Relaxed structures: Pm-3n Mo3Si(111) on P63/mmc TaS2(0001)

3 cells of Mo3Si(111) on 13 of TaS2(0001), with [2-1-1] along [7-5-20]; the film is strained by +0.1% and +0.1% in the plane and +0.0% along its normal. The learned potential PET-MAD placed the film on the substrate, for up to three pairs of terminations. DFT then relaxed up to 6 Å on each side of the interface, with the rest of the substrate held and the rest of the film rigid, and the same atoms of each slab alone.

The interface (81 Mo, 52 S, 27 Si and 26 Ta atoms), relaxed in r2SCAN+rVV10:
186
Lattice="-3.322 11.5076 0 -8.3049 -8.6307 0 0 0 35.84" pbc="T T F"
S -8.31 -6.707 6.545
S -6.649 -3.83 6.545
S -8.31 -0.953 6.545
S -4.988 -0.953 6.545
S -1.666 -0.953 6.545
S -9.971 1.924 6.545
S -6.649 1.924 6.545
S -3.327 1.924 6.545
S -8.31 4.801 6.545
S -4.988 4.801 6.545
S -1.666 4.801 6.545
S -6.649 7.677 6.545
S -3.327 7.677 6.545
Ta -6.647 -5.746 8.105
Ta -8.308 -2.869 8.105
Ta -4.986 -2.869 8.105
Ta -9.969 0.008 8.105
Ta -6.647 0.008 8.105
Ta -3.325 0.008 8.105
Ta -0.003 0.008 8.105
Ta -8.308 2.885 8.105
Ta -4.986 2.885 8.105
Ta -1.664 2.885 8.105
Ta -6.647 5.762 8.105
Ta -3.325 5.762 8.105
Ta -4.986 8.638 8.105
S -8.306 -6.702 9.651
S -6.645 -3.825 9.651
S -8.306 -0.948 9.651
S -4.984 -0.948 9.651
S -1.662 -0.948 9.651
S -9.967 1.929 9.651
S -6.645 1.929 9.651
S -3.323 1.929 9.651
S -8.306 4.806 9.651
S -4.984 4.806 9.651
S -1.662 4.806 9.651
S -6.645 7.683 9.651
S -3.323 7.683 9.651
S -3.374 -1.841 12.537
S -5.02 6.679 12.534
S -3.275 9.624 12.538
S -8.319 -4.769 12.649
S -5.018 -4.751 12.562
S -9.987 -1.921 12.562
S -6.715 -1.847 12.595
S -8.312 0.995 12.591
S -5.013 0.983 12.589
S -1.645 0.992 12.563
S -6.65 3.85 12.592
S -3.346 3.79 12.592
S -9.911 3.888 12.592
Ta -5 8.651 13.963
Ta -8.257 -8.579 14.081
Ta -6.599 -5.7 14.135
Ta -8.373 -2.816 14.135
Ta -5.047 -2.817 14.08
Ta -9.93 -0.025 14.11
Ta -6.677 0.077 14.148
Ta -3.315 0.1 14.108
Ta -1.68 2.838 14.134
Ta -8.266 2.891 14.146
Ta -5.03 2.858 14.145
Ta -3.341 5.718 14.081
Ta -6.726 5.769 14.109
S -3.346 -1.864 15.532
S -5.009 6.72 15.536
S -3.31 9.612 15.536
S -5.013 -4.658 15.736
S -10.068 -1.967 15.738
S -6.699 -1.825 15.729
S -1.565 0.945 15.735
S -3.371 3.791 15.73
S -9.895 3.867 15.73
S -8.318 -4.769 15.778
S -8.358 0.974 15.786
S -4.97 0.957 15.784
S -6.644 3.896 15.779
Mo -6.714 0.127 17.454
Mo -5.053 2.799 17.456
Mo -8.201 2.908 17.452
Mo -8.672 -6.463 17.631
Mo -6.661 -4.236 17.633
Mo -9.616 -3.615 17.632
Mo -2.947 -1.97 17.824
Mo -5.137 7.098 17.834
Mo -3.583 9.317 17.835
Si -5.479 -1.899 18.465
Si -10.567 2.848 18.469
Si -3.917 4.875 18.474
Mo -8.908 0.664 18.945
Mo -6.136 -6.124 18.988
Mo -3.994 -4.119 19.014
Mo -8.236 -2.213 18.984
Mo -1.612 -0.216 19.015
Mo -4.427 0.637 18.959
Mo -2.277 2.645 18.983
Mo -6.639 4.516 18.965
Mo -2.741 7.28 19.012
Si -6.663 1.932 19.603
Si -8.318 -4.776 19.74
Si -4.994 8.648 19.959
Mo -8.462 -7.448 20.44
Mo -5.933 -3.559 20.447
Mo -6.787 -0.711 20.398
Mo -4.302 3.149 20.406
Mo -8.884 3.373 20.399
Mo -2.256 5.32 20.443
Mo -3.892 -1.356 20.453
Mo -10.892 1.195 20.457
Mo -5.187 5.982 20.454
Si -9.398 -0.93 21.087
Si -2.798 0.999 21.092
Si -7.771 5.75 21.092
Mo -7.063 -5.977 21.809
Mo -7.903 -3.084 21.807
Mo -5.427 0.751 21.788
Mo -8.306 1.468 21.793
Mo -1.683 3.371 21.808
Mo -6.244 3.598 21.792
Mo -3.377 -3.333 21.851
Mo -1.234 -1.146 21.85
Mo -3.731 7.413 21.857
Si -5.562 -1.875 22.544
Si -10.51 2.904 22.542
Si -3.898 4.795 22.541
Mo -5.689 -4.534 23.221
Mo -9.841 -2.614 23.223
Mo -3.197 -0.696 23.223
Mo -7.761 -0.458 23.222
Mo -10.672 0.261 23.221
Mo -1.117 1.459 23.222
Mo -4.028 2.179 23.221
Mo -8.18 4.099 23.223
Mo -6.1 6.254 23.222
Si -8.317 -4.772 23.927
Si -6.656 1.941 23.927
Si -4.995 8.653 23.927
Mo -6.797 -6.92 24.632
Mo -4.294 -3.098 24.631
Mo -7.216 -2.383 24.632
Mo -0.572 -0.465 24.632
Mo -5.136 -0.207 24.632
Mo -9.277 1.697 24.631
Mo -2.633 3.615 24.631
Mo -5.555 4.329 24.632
Mo -3.475 6.506 24.632
Si -9.425 -0.935 25.343
Si -2.781 0.983 25.343
Si -7.764 5.778 25.343
Mo -8.739 -6.442 26.023
Mo -6.659 -4.303 26.026
Mo -9.552 -3.572 26.024
Mo -2.908 -1.654 26.024
Mo -7.078 0.271 26.023
Mo -4.998 2.409 26.026
Mo -7.891 3.141 26.024
Mo -5.417 6.984 26.023
Mo -3.337 9.122 26.026
Si -5.548 -1.893 26.7
Si -10.531 2.901 26.7
Si -3.887 4.819 26.7
Mo -6.102 -6.287 27.468
Mo -4.09 -4.013 27.468
Mo -8.113 -2.097 27.464
Mo -1.469 -0.179 27.464
Mo -4.441 0.426 27.468
Mo -9.073 0.781 27.468
Mo -2.429 2.699 27.468
Mo -6.452 4.616 27.464
Mo -2.78 7.139 27.468
Si -8.317 -4.773 28.08
Si -6.656 1.94 28.08
Si -4.995 8.653 28.08
Mo -8.37 -7.34 28.735
Mo -6.068 -3.529 28.734
Mo -3.86 -1.526 28.735
Mo -6.709 -0.627 28.735
Mo -11.051 1.266 28.734
Mo -4.407 3.184 28.734
Mo -8.842 3.268 28.735
Mo -2.199 5.186 28.735
Mo -5.048 6.086 28.735
Si -9.423 -0.939 29.363
Si -2.779 0.979 29.363
Si -7.762 5.774 29.363

The strained slab of Pm-3n Mo3Si(111) alone (81 Mo and 27 Si atoms), relaxed in r2SCAN+rVV10:
108
Lattice="-3.322 11.5076 0 -8.3049 -8.6307 0 0 0 25.6" pbc="T T F"
Mo -8.506 -6.396 6.979
Mo -6.807 -4.101 6.989
Mo -9.66 -3.814 6.978
Mo -3.014 -1.897 6.978
Mo -6.844 0.314 6.979
Mo -5.147 2.611 6.988
Mo -7.998 2.898 6.978
Mo -5.183 7.028 6.98
Mo -3.483 9.325 6.989
Si -5.559 -1.888 7.578
Si -10.543 2.909 7.578
Si -3.899 4.825 7.578
Mo -6.128 -6.089 8.185
Mo -8.281 -2.212 8.184
Mo -1.638 -0.293 8.184
Mo -4.467 0.623 8.184
Mo -8.913 0.696 8.186
Mo -2.269 2.613 8.186
Mo -6.621 4.501 8.184
Mo -2.807 7.336 8.184
Mo -7.252 7.408 8.187
Si -8.327 -4.771 9.048
Si -6.666 1.942 9.048
Si -5.005 8.655 9.048
Mo -8.477 -7.458 9.646
Mo -3.939 -1.388 9.647
Mo -6.816 -0.745 9.646
Mo -8.922 3.407 9.647
Mo -2.278 5.325 9.647
Mo -5.155 5.967 9.646
Mo -5.928 -3.555 9.653
Mo -10.911 1.24 9.653
Mo -4.267 3.158 9.653
Si -9.434 -0.936 10.301
Si -2.79 0.982 10.301
Si -7.773 5.776 10.301
Mo -7.082 -5.988 11.048
Mo -3.362 -3.323 11.048
Mo -7.898 -3.079 11.047
Mo -1.254 -1.161 11.047
Mo -5.421 0.725 11.048
Mo -8.345 1.472 11.048
Mo -1.701 3.39 11.048
Mo -6.237 3.633 11.047
Mo -3.76 7.438 11.048
Si -5.559 -1.891 11.771
Si -10.542 2.904 11.771
Si -3.899 4.822 11.771
Mo -5.699 -4.53 12.443
Mo -9.851 -2.611 12.445
Mo -3.208 -0.693 12.445
Mo -7.771 -0.455 12.445
Mo -10.682 0.264 12.443
Mo -1.127 1.463 12.445
Mo -4.038 2.182 12.443
Mo -8.19 4.102 12.445
Mo -6.11 6.257 12.445
Si -8.327 -4.769 13.149
Si -6.666 1.944 13.149
Si -5.005 8.657 13.149
Mo -6.808 -6.916 13.855
Mo -4.304 -3.094 13.853
Mo -7.226 -2.38 13.854
Mo -0.582 -0.462 13.854
Mo -5.147 -0.204 13.855
Mo -9.287 1.7 13.853
Mo -2.643 3.618 13.853
Mo -5.565 4.333 13.854
Mo -3.486 6.509 13.855
Si -9.435 -0.931 14.565
Si -2.791 0.987 14.565
Si -7.774 5.781 14.565
Mo -8.749 -6.439 15.246
Mo -6.669 -4.3 15.248
Mo -9.562 -3.568 15.246
Mo -2.919 -1.65 15.246
Mo -7.088 0.274 15.246
Mo -5.008 2.413 15.248
Mo -7.901 3.144 15.246
Mo -5.427 6.987 15.246
Mo -3.347 9.125 15.248
Si -5.558 -1.89 15.922
Si -10.541 2.905 15.922
Si -3.897 4.823 15.922
Mo -6.112 -6.284 16.69
Mo -4.101 -4.01 16.69
Mo -8.124 -2.093 16.686
Mo -1.48 -0.176 16.686
Mo -4.451 0.429 16.69
Mo -9.084 0.785 16.69
Mo -2.44 2.703 16.69
Mo -6.463 4.619 16.686
Mo -2.79 7.142 16.69
Si -8.327 -4.77 17.302
Si -6.666 1.943 17.302
Si -5.005 8.656 17.302
Mo -8.38 -7.336 17.957
Mo -6.079 -3.526 17.956
Mo -3.87 -1.523 17.958
Mo -6.719 -0.624 17.957
Mo -11.062 1.269 17.956
Mo -4.418 3.187 17.956
Mo -8.853 3.272 17.958
Mo -2.209 5.19 17.958
Mo -5.058 6.089 17.957
Si -9.434 -0.936 18.585
Si -2.79 0.982 18.585
Si -7.772 5.777 18.585

The interface (81 Mo, 52 S, 27 Si and 26 Ta atoms), relaxed in r2SCAN+rVV10:
186
Lattice="-3.322 11.5076 0 -8.3049 -8.6307 0 0 0 35.84" pbc="T T F"
S -8.31 -6.707 6.694
S -6.649 -3.83 6.694
S -8.31 -0.953 6.694
S -4.988 -0.953 6.694
S -1.666 -0.953 6.694
S -9.971 1.924 6.694
S -6.649 1.924 6.694
S -3.327 1.924 6.694
S -8.31 4.801 6.694
S -4.988 4.801 6.694
S -1.666 4.801 6.694
S -6.649 7.677 6.694
S -3.327 7.677 6.694
Ta -6.647 -5.746 8.254
Ta -8.308 -2.869 8.254
Ta -4.986 -2.869 8.254
Ta -9.969 0.008 8.254
Ta -6.647 0.008 8.254
Ta -3.325 0.008 8.254
Ta -0.003 0.008 8.254
Ta -8.308 2.885 8.254
Ta -4.986 2.885 8.254
Ta -1.664 2.885 8.254
Ta -6.647 5.762 8.254
Ta -3.325 5.762 8.254
Ta -4.986 8.638 8.254
S -8.306 -6.702 9.8
S -6.645 -3.825 9.8
S -8.306 -0.948 9.8
S -4.984 -0.948 9.8
S -1.662 -0.948 9.8
S -9.967 1.929 9.8
S -6.645 1.929 9.8
S -3.323 1.929 9.8
S -8.306 4.806 9.8
S -4.984 4.806 9.8
S -1.662 4.806 9.8
S -6.645 7.683 9.8
S -3.323 7.683 9.8
S -8.27 -4.749 12.749
S -9.976 -1.862 12.733
S -6.63 -1.948 12.748
S -3.274 -1.915 12.73
S -4.909 0.965 12.707
S -9.994 3.815 12.729
S -6.683 3.791 12.708
S -3.35 3.911 12.708
S -5.025 -4.771 12.75
S -8.295 0.923 12.765
S -1.621 1.004 12.761
S -5.028 6.744 12.762
S -3.318 9.604 12.783
Ta -6.526 -0.014 14.215
Ta -4.981 2.89 14.222
Ta -1.69 3.002 14.214
Ta -6.722 5.68 14.216
Ta -6.649 -5.813 14.285
Ta -8.357 -2.821 14.283
Ta -4.916 -2.835 14.279
Ta -9.997 0.002 14.301
Ta -3.275 -0.018 14.274
Ta -11.602 2.868 14.299
Ta -8.349 2.87 14.275
Ta -3.317 5.82 14.272
Ta -4.966 8.679 14.299
S -5.023 -4.783 15.808
S -8.287 -4.743 15.811
S -6.614 -1.937 15.81
S -8.178 0.872 15.757
S -4.896 0.993 15.837
S -1.634 1.131 15.756
S -6.661 3.765 15.84
S -3.382 3.91 15.834
S -5.124 6.67 15.756
S -10.021 -1.862 15.91
S -3.253 -1.879 15.907
S -9.975 3.778 15.909
S -3.32 9.603 16.111
Si -7.816 0.085 17.789
Si -1.131 1.84 17.787
Si -5.995 6.755 17.785
Mo -10.539 -0.38 17.998
Mo -10.996 2.591 18.004
Mo -5.044 9.342 17.993
Mo -5.378 -5.107 18.17
Mo -8.391 -4.26 18.17
Mo -6.161 -2.102 18.176
Mo -4.131 1.503 18.171
Mo -6.611 2.837 18.172
Mo -4.207 4.3 18.173
Si -3.872 -0.969 18.947
Si -8.87 3.858 18.949
Si -2.193 5.777 18.948
Mo -7.709 -6.131 19.547
Mo -4.111 -3.595 19.548
Mo -8.107 -1.743 19.547
Mo -1.418 0.16 19.547
Mo -6.134 0.614 19.535
Mo -2.435 3.024 19.537
Mo -6.366 5.032 19.53
Mo -9.129 1.167 19.552
Mo -4.391 7.342 19.551
Si -6.644 -3.828 20.225
Si -3.321 9.604 20.248
Si -4.98 2.889 20.321
Mo -9.302 -4.093 20.985
Mo -2.624 -2.136 20.979
Mo -5.542 -1.392 20.978
Mo -10.112 -1.188 20.977
Mo -3.456 0.717 20.964
Mo -7.623 2.65 20.967
Mo -10.508 3.36 20.973
Mo -3.867 5.296 20.96
Mo -8.404 5.512 20.981
Si -7.756 0.014 21.622
Si -1.097 1.92 21.621
Si -6.082 6.733 21.621
Mo -7.04 -5.5 22.364
Mo -4.985 -3.333 22.366
Mo -7.894 -2.636 22.36
Mo -1.241 -0.715 22.372
Mo -5.393 1.204 22.381
Mo -9.969 1.457 22.376
Mo -3.312 3.373 22.383
Mo -6.23 4.088 22.378
Mo -3.725 7.926 22.378
Si -3.87 -0.947 23.071
Si -8.853 3.848 23.071
Si -2.209 5.766 23.071
Mo -8.16 -7.9 23.777
Mo -8.994 -5.023 23.777
Mo -6.499 -1.187 23.777
Mo -9.409 -0.466 23.775
Mo -2.765 1.452 23.775
Mo -7.333 1.69 23.777
Mo -4.838 5.526 23.777
Mo -7.748 6.247 23.775
Mo -5.673 8.403 23.777
Si -6.642 -3.826 24.468
Si -4.981 2.887 24.468
Si -3.32 9.599 24.468
Mo -6.787 -6.448 25.178
Mo -4.294 -2.642 25.178
Mo -8.839 -2.383 25.177
Mo -2.195 -0.465 25.177
Mo -5.126 0.265 25.178
Mo -9.277 2.153 25.178
Mo -2.633 4.071 25.178
Mo -7.178 4.33 25.177
Mo -3.466 6.978 25.178
Si -7.748 0.01 25.902
Si -1.104 1.928 25.902
Si -6.087 6.723 25.902
Mo -5.387 -4.994 26.591
Mo -8.28 -4.323 26.593
Mo -6.253 -2.155 26.589
Mo -10.37 -0.199 26.591
Mo -3.726 1.719 26.591
Mo -6.619 2.389 26.593
Mo -11.236 2.64 26.589
Mo -4.592 4.558 26.589
Mo -4.958 9.102 26.593
Si -3.872 -0.949 27.162
Si -8.855 3.846 27.162
Si -2.211 5.764 27.162
Mo -7.719 -6.321 28.001
Mo -3.938 -3.511 28.001
Mo -8.264 -1.641 28.002
Mo -1.62 0.277 28.002
Mo -6.058 0.391 28.001
Mo -8.921 1.284 28.001
Mo -2.277 3.201 28.001
Mo -6.603 5.071 28.002
Mo -4.397 7.104 28.001
Si -6.636 -3.824 28.668
Si -4.975 2.889 28.668
Si -3.314 9.601 28.668
Mo -9.163 -3.823 29.199
Mo -2.519 -1.905 29.199
Mo -5.372 -1.633 29.2
Mo -10.355 -1.225 29.203
Mo -3.712 0.693 29.203
Mo -7.502 2.889 29.199
Mo -10.355 3.161 29.2
Mo -3.711 5.079 29.2
Mo -8.694 5.488 29.203

The strained slab of Pm-3n Mo3Si(111) alone (81 Mo and 27 Si atoms), relaxed in r2SCAN+rVV10:
108
Lattice="-3.322 11.5076 0 -8.3049 -8.6307 0 0 0 25.6" pbc="T T F"
Si -7.745 0.023 7.001
Si -1.101 1.941 7.001
Si -6.084 6.736 7.001
Mo -5.499 -5.104 7.639
Mo -8.318 -4.174 7.63
Mo -6.104 -2.195 7.633
Mo -10.482 -0.31 7.639
Mo -3.838 1.608 7.639
Mo -6.657 2.539 7.63
Mo -11.086 2.599 7.633
Mo -4.443 4.517 7.633
Mo -4.996 9.252 7.63
Si -3.869 -0.945 8.304
Si -8.851 3.85 8.304
Si -2.208 5.768 8.304
Mo -7.766 -6.119 8.909
Mo -4.089 -3.649 8.908
Mo -8.067 -1.696 8.902
Mo -1.423 0.222 8.902
Mo -6.105 0.594 8.909
Mo -9.072 1.146 8.908
Mo -2.428 3.064 8.908
Mo -6.406 5.016 8.902
Mo -4.444 7.307 8.909
Si -6.641 -3.822 9.67
Si -4.98 2.89 9.67
Si -3.319 9.603 9.67
Mo -9.291 -4.054 10.355
Mo -2.647 -2.136 10.355
Mo -5.524 -1.413 10.351
Mo -10.097 -1.202 10.354
Mo -3.453 0.716 10.354
Mo -7.63 2.659 10.355
Mo -10.506 3.382 10.351
Mo -3.862 5.3 10.351
Mo -8.436 5.511 10.354
Si -7.748 0.014 11.006
Si -1.104 1.932 11.006
Si -6.087 6.727 11.006
Mo -7.054 -5.509 11.746
Mo -4.975 -3.335 11.747
Mo -7.893 -2.622 11.742
Mo -1.249 -0.704 11.741
Mo -5.393 1.204 11.746
Mo -9.958 1.46 11.747
Mo -3.314 3.378 11.747
Mo -6.232 4.091 11.742
Mo -3.732 7.916 11.746
Si -3.871 -0.946 12.454
Si -8.854 3.849 12.454
Si -2.21 5.766 12.454
Mo -8.16 -7.899 13.16
Mo -8.995 -5.022 13.16
Mo -6.499 -1.186 13.16
Mo -9.41 -0.466 13.158
Mo -2.766 1.452 13.158
Mo -7.334 1.69 13.16
Mo -4.838 5.526 13.16
Mo -7.749 6.247 13.158
Mo -5.673 8.403 13.16
Si -6.643 -3.826 13.851
Si -4.982 2.887 13.851
Si -3.321 9.6 13.851
Mo -6.788 -6.447 14.561
Mo -4.295 -2.641 14.561
Mo -8.84 -2.382 14.559
Mo -2.196 -0.464 14.559
Mo -5.127 0.265 14.561
Mo -9.277 2.154 14.561
Mo -2.634 4.072 14.561
Mo -7.179 4.331 14.559
Mo -3.466 6.978 14.561
Si -7.749 0.011 15.284
Si -1.105 1.929 15.284
Si -6.088 6.724 15.284
Mo -5.388 -4.994 15.974
Mo -8.28 -4.323 15.976
Mo -6.254 -2.154 15.972
Mo -10.37 -0.199 15.974
Mo -3.727 1.719 15.974
Mo -6.619 2.39 15.976
Mo -11.237 2.64 15.972
Mo -4.593 4.558 15.972
Mo -4.958 9.103 15.976
Si -3.873 -0.948 16.545
Si -8.856 3.847 16.545
Si -2.212 5.765 16.545
Mo -7.72 -6.321 17.384
Mo -3.939 -3.511 17.384
Mo -8.264 -1.641 17.385
Mo -1.62 0.277 17.385
Mo -6.059 0.392 17.384
Mo -8.922 1.284 17.384
Mo -2.278 3.202 17.384
Mo -6.603 5.072 17.385
Mo -4.398 7.105 17.384
Si -6.637 -3.824 18.051
Si -4.976 2.889 18.051
Si -3.315 9.602 18.051
Mo -9.164 -3.823 18.582
Mo -2.52 -1.905 18.582
Mo -5.372 -1.633 18.583
Mo -10.356 -1.225 18.586
Mo -3.712 0.693 18.586
Mo -7.503 2.89 18.582
Mo -10.355 3.162 18.583
Mo -3.712 5.08 18.583
Mo -8.695 5.488 18.586
